Relaxed surfaces of Zr5SiSc10Ru10Ag9 (I4)

Miller indices refer to the conventional cell with roughly a = 7.4 Å, c = 22.6 Å. A slab's termination, or an adsorbate's site, needn't be the most stable one. Unless it was free, the lattice is the bulk crystal's, which may come from another functional.

A (001) slab (9 Ag, 10 Ru, 10 Sc, 1 Si and 5 Zr atoms), relaxed in RPBE with the first 15 atoms held:
35
Lattice="7.3783 0 0 0 7.3783 0 0 0 25.0433" pbc="T T F"
Ag 2.845 1.275 6.102
Ag 6.104 2.845 6.102
Ag 1.275 4.533 6.102
Ag 4.533 6.104 6.102
Ag 0 0 6.377
Sc 3.689 3.689 7.551
Ag 5.09 0.87 7.931
Ag 0.87 2.288 7.931
Ag 6.508 5.09 7.931
Ag 2.288 6.508 7.931
Sc 0 0 9.858
Sc 2.945 1.464 9.884
Sc 5.915 2.945 9.884
Sc 1.464 4.433 9.884
Sc 4.433 5.915 9.884
Ru 3.689 3.689 11.442
Ru 5.169 0.727 11.461
Ru 0.727 2.209 11.461
Ru 6.651 5.169 11.461
Ru 2.209 6.651 11.461
Zr 0 0 13.027
Zr 2.95 1.489 13.084
Zr 5.889 2.95 13.084
Zr 1.489 4.428 13.084
Zr 4.428 5.889 13.084
Ru 5.174 0.712 14.777
Ru 0.712 2.204 14.777
Ru 3.689 3.689 14.822
Ru 6.667 5.174 14.777
Ru 2.204 6.667 14.777
Si 0 0 15.907
Sc 2.747 1.438 16.296
Sc 5.941 2.747 16.296
Sc 1.438 4.632 16.296
Sc 4.632 5.941 16.296

A (001) slab (9 Ag, 10 Ru, 10 Sc, 1 Si and 5 Zr atoms), relaxed in RPBE with the first 20 atoms held:
35
Lattice="7.3783 0 0 0 7.3783 0 0 0 25.0433" pbc="T T F"
Sc 2.75 1.439 6.25
Sc 5.939 2.75 6.25
Sc 1.439 4.628 6.25
Sc 4.628 5.939 6.25
Si 0 0 6.612
Ru 3.689 3.689 7.728
Ru 5.174 0.712 7.767
Ru 0.712 2.204 7.767
Ru 6.667 5.174 7.767
Ru 2.204 6.667 7.767
Zr 0 0 9.478
Zr 2.947 1.484 9.466
Zr 5.894 2.947 9.466
Zr 1.484 4.432 9.466
Zr 4.432 5.894 9.466
Ru 5.168 0.73 11.087
Ru 0.73 2.211 11.087
Ru 3.689 3.689 11.119
Ru 6.649 5.168 11.087
Ru 2.211 6.649 11.087
Sc 0 0 12.696
Sc 2.942 1.463 12.658
Sc 5.915 2.942 12.658
Sc 1.463 4.436 12.658
Sc 4.436 5.915 12.658
Ag 5.087 0.87 14.614
Ag 0.87 2.291 14.614
Ag 6.509 5.087 14.614
Ag 2.291 6.509 14.614
Sc 3.689 3.689 14.991
Ag 0 0 16.165
Ag 2.843 1.275 16.442
Ag 6.103 2.843 16.442
Ag 1.275 4.535 16.442
Ag 4.535 6.103 16.442

A (001) slab with H added as an adsorbate (9 Ag, 1 H, 10 Ru, 10 Sc, 1 Si and 5 Zr atoms), relaxed in RPBE with the first 15 atoms held:
36
Lattice="7.3783 0 0 0 7.3783 0 0 0 25.0433" pbc="T T F"
Ag 2.845 1.275 6.102
Ag 6.104 2.845 6.102
Ag 1.275 4.533 6.102
Ag 4.533 6.104 6.102
Ag 0 0 6.377
Sc 3.689 3.689 7.551
Ag 5.09 0.87 7.931
Ag 0.87 2.288 7.931
Ag 6.508 5.09 7.931
Ag 2.288 6.508 7.931
Sc 0 0 9.858
Sc 2.945 1.464 9.884
Sc 5.915 2.945 9.884
Sc 1.464 4.433 9.884
Sc 4.433 5.915 9.884
Ru 3.689 3.689 11.435
Ru 5.171 0.731 11.455
Ru 0.731 2.21 11.453
Ru 6.647 5.168 11.453
Ru 2.208 6.647 11.455
Zr 0 0 13.006
Zr 2.959 1.489 13.087
Zr 5.886 2.947 13.102
Zr 1.492 4.431 13.102
Zr 4.42 5.89 13.087
Ru 0.716 2.183 14.73
Ru 6.663 5.195 14.73
Ru 5.174 0.706 14.772
Ru 3.689 3.689 14.822
Ru 2.204 6.673 14.772
Si 0 0 15.873
Sc 2.779 1.469 16.267
Sc 4.599 5.909 16.267
Sc 6.106 2.771 16.395
Sc 1.272 4.607 16.395
H 0 3.689 17.746

A (001) slab with H added as an adsorbate (9 Ag, 1 H, 10 Ru, 10 Sc, 1 Si and 5 Zr atoms), relaxed in RPBE with the first 15 atoms held:
36
Lattice="7.3783 0 0 0 7.3783 0 0 0 25.0433" pbc="T T F"
Ag 2.845 1.275 6.102
Ag 6.104 2.845 6.102
Ag 1.275 4.533 6.102
Ag 4.533 6.104 6.102
Ag 0 0 6.377
Sc 3.689 3.689 7.551
Ag 5.09 0.87 7.931
Ag 0.87 2.288 7.931
Ag 6.508 5.09 7.931
Ag 2.288 6.508 7.931
Sc 0 0 9.858
Sc 2.945 1.464 9.884
Sc 5.915 2.945 9.884
Sc 1.464 4.433 9.884
Sc 4.433 5.915 9.884
Ru 5.165 0.728 11.462
Ru 0.728 2.213 11.462
Ru 3.689 3.689 11.468
Ru 6.651 5.165 11.462
Ru 2.213 6.651 11.462
Zr 0 0 13.025
Zr 2.948 1.484 13.082
Zr 5.895 2.948 13.082
Zr 1.484 4.43 13.082
Zr 4.43 5.895 13.082
Ru 5.178 0.708 14.763
Ru 0.708 2.2 14.763
Ru 6.67 5.178 14.763
Ru 2.2 6.67 14.763
Ru 3.689 3.689 14.867
Si 0 0 15.91
Sc 2.696 1.395 16.314
Sc 5.983 2.696 16.314
Sc 1.395 4.682 16.314
Sc 4.682 5.983 16.314
H 3.689 3.689 16.636

A (001) slab with CO added as an adsorbate (9 Ag, 1 C, 1 O, 10 Ru, 10 Sc, 1 Si and 5 Zr atoms), relaxed in RPBE with the first 15 atoms held:
37
Lattice="7.3783 0 0 0 7.3783 0 0 0 25.0433" pbc="T T F"
Ag 2.845 1.275 6.102
Ag 6.104 2.845 6.102
Ag 1.275 4.533 6.102
Ag 4.533 6.104 6.102
Ag 0 0 6.377
Sc 3.689 3.689 7.551
Ag 5.09 0.87 7.931
Ag 0.87 2.288 7.931
Ag 6.508 5.09 7.931
Ag 2.288 6.508 7.931
Sc 0 0 9.858
Sc 2.945 1.464 9.884
Sc 5.915 2.945 9.884
Sc 1.464 4.433 9.884
Sc 4.433 5.915 9.884
Ru 5.171 0.734 11.446
Ru 0.727 2.202 11.444
Ru 3.69 3.688 11.414
Ru 6.648 5.173 11.44
Ru 2.207 6.646 11.442
Zr 7.377 0.003 13.003
Zr 2.948 1.473 13.095
Zr 5.898 2.94 13.106
Zr 1.481 4.439 13.081
Zr 4.435 5.9 13.109
Ru 3.705 3.698 14.652
Ru 6.676 5.199 14.729
Ru 2.184 6.665 14.748
Ru 5.192 0.712 14.751
Ru 0.731 2.197 14.762
Si 7.371 0.003 15.82
Sc 2.795 1.547 16.339
Sc 1.554 4.571 16.327
Sc 5.785 2.824 16.398
Sc 4.594 5.768 16.397
C 3.586 3.64 16.883
O 4.762 4.125 17.643
